Relaxed crystal structures

Cd2O(OH)2 (P-3m1), relaxed in r2SCAN+D3:
{"group": "P-3m1", "cell": {"a": 3.407, "c": 7.593}, "sites": [["Cd", "2d", "1/3", "2/3", 0.174], ["O", "1a", 0, 0, 0], ["O", "2d", "1/3", "2/3", 0.6738], ["H", "2d", "1/3", "2/3", 0.5471]]}

Cd(OH)2 (Cm), relaxed in r2SCAN+D3:
{"group": "Im", "cell": {"a": 5.665, "b": 10.174, "c": 3.411, "beta": 88.38}, "sites": [["Cd", "4b", 0, 0.1534, 0], ["O", "2a", 0.112, 0, 0.509], ["O", "2a", 0.6857, 0, 0.065], ["O", "4b", 0.3835, 0.2182, 0.0035], ["H", "2a", 0.2824, 0, 0.5009], ["H", "2a", 0.674, 0, 0.3486], ["H", "4b", 0.4829, 0.1392, 0.0068]]}

Cd(OH)2 (P-3m1), relaxed in r2SCAN+D3:
{"group": "P-3m1", "cell": {"a": 3.504, "c": 4.583}, "sites": [["Cd", "1a", 0, 0, 0], ["O", "2d", "1/3", "2/3", 0.241], ["H", "2d", "1/3", "2/3", 0.4514]]}

Cd(OH)2 (Pmn21), relaxed in r2SCAN+D3:
{"group": "Pmn2_1", "cell": {"a": 3.447, "b": 5.846, "c": 4.799}, "sites": [["Cd", "2a", 0, 0.2226, 0], ["O", "2a", 0, 0.5799, 0.2795], ["O", "2a", 0, 0.8812, 0.7941], ["H", "2a", 0, 0.4769, 0.4376], ["H", "2a", 0, 0.774, 0.948]]}

Cd(OH)2 (Pna21), relaxed in r2SCAN+D3:
{"group": "Pna2_1", "cell": {"a": 5.762, "b": 6.812, "c": 5.051}, "sites": [["Cd", "4a", 0.2371, 0.8954, 0], ["O", "4a", 0.401, 0.1115, 0.3065], ["O", "4a", 0.0772, 0.1469, 0.7765], ["H", "4a", 0.3298, 0.0396, 0.4503], ["H", "4a", 0.012, 0.2249, 0.9181]]}

Cd(OH)2 (P31m), relaxed in r2SCAN+D3:
{"group": "P31m", "cell": {"a": 5.932, "c": 4.899}, "sites": [["Cd", "1a", 0, 0, 0.47], ["Cd", "2b", "1/3", "2/3", -0.0127], ["O", "3c", 0.3429, 0, 0.2526], ["O", "3c", 0.6932, 0, 0.7776], ["H", "3c", 0.4357, 0, 0.415], ["H", "3c", 0.7911, 0, 0.935]]}

Cd(OH)2·H2O (Cmc21), relaxed in r2SCAN+D3:
{"group": "Cmc2_1", "cell": {"a": 3.491, "b": 17.087, "c": 4.682}, "sites": [["Cd", "4a", 0, 0.3315, 0], ["O", "4a", 0, 0.7844, 0.2716], ["O", "4a", 0, 0.8965, 0.7611], ["O", "4a", 0, 0.4365, 0.3421], ["H", "4a", 0, 0.8169, 0.4404], ["H", "4a", 0, 0.9463, 0.8588], ["H", "8b", 0.2125, 0.4266, 0.4765]]}

Cd(OH)2·H2O (Pmn21), relaxed in r2SCAN+D3:
{"group": "Pmn2_1", "cell": {"a": 3.486, "b": 8.448, "c": 4.69}, "sites": [["Cd", "2a", 0, 0.164, 0], ["O", "2a", 0, 0.9284, 0.7736], ["O", "2a", 0, 0.7092, 0.2584], ["O", "2a", 0, 0.3809, 0.3515], ["H", "2a", 0, 0.8628, 0.9428], ["H", "2a", 0, 0.6011, 0.3327], ["H", "4b", 0.2151, 0.3536, 0.4806]]}

Cd2(OH)4·3H2O (C2), relaxed in r2SCAN+D3:
{"group": "C2", "cell": {"a": 20.011, "b": 4.677, "c": 3.495, "beta": 94.67}, "sites": [["Cd", "4c", 0.1806, 0, 0.7174], ["O", "4c", 0.2199, 0.2736, 0.2363], ["O", "4c", 0.1246, 0.7629, 0.1925], ["O", "4c", 0.0902, 0.3549, 0.6796], ["O", "2a", 0, 0.017, 0], ["H", "4c", 0.1918, 0.4423, 0.2263], ["H", "4c", 0.0807, 0.8559, 0.1657], ["H", "4c", 0.1011, 0.4926, 0.8928], ["H", "4c", 0.0966, 0.4825, 0.4601], ["H", "4c", 0.0228, 0.1453, 0.832]]}
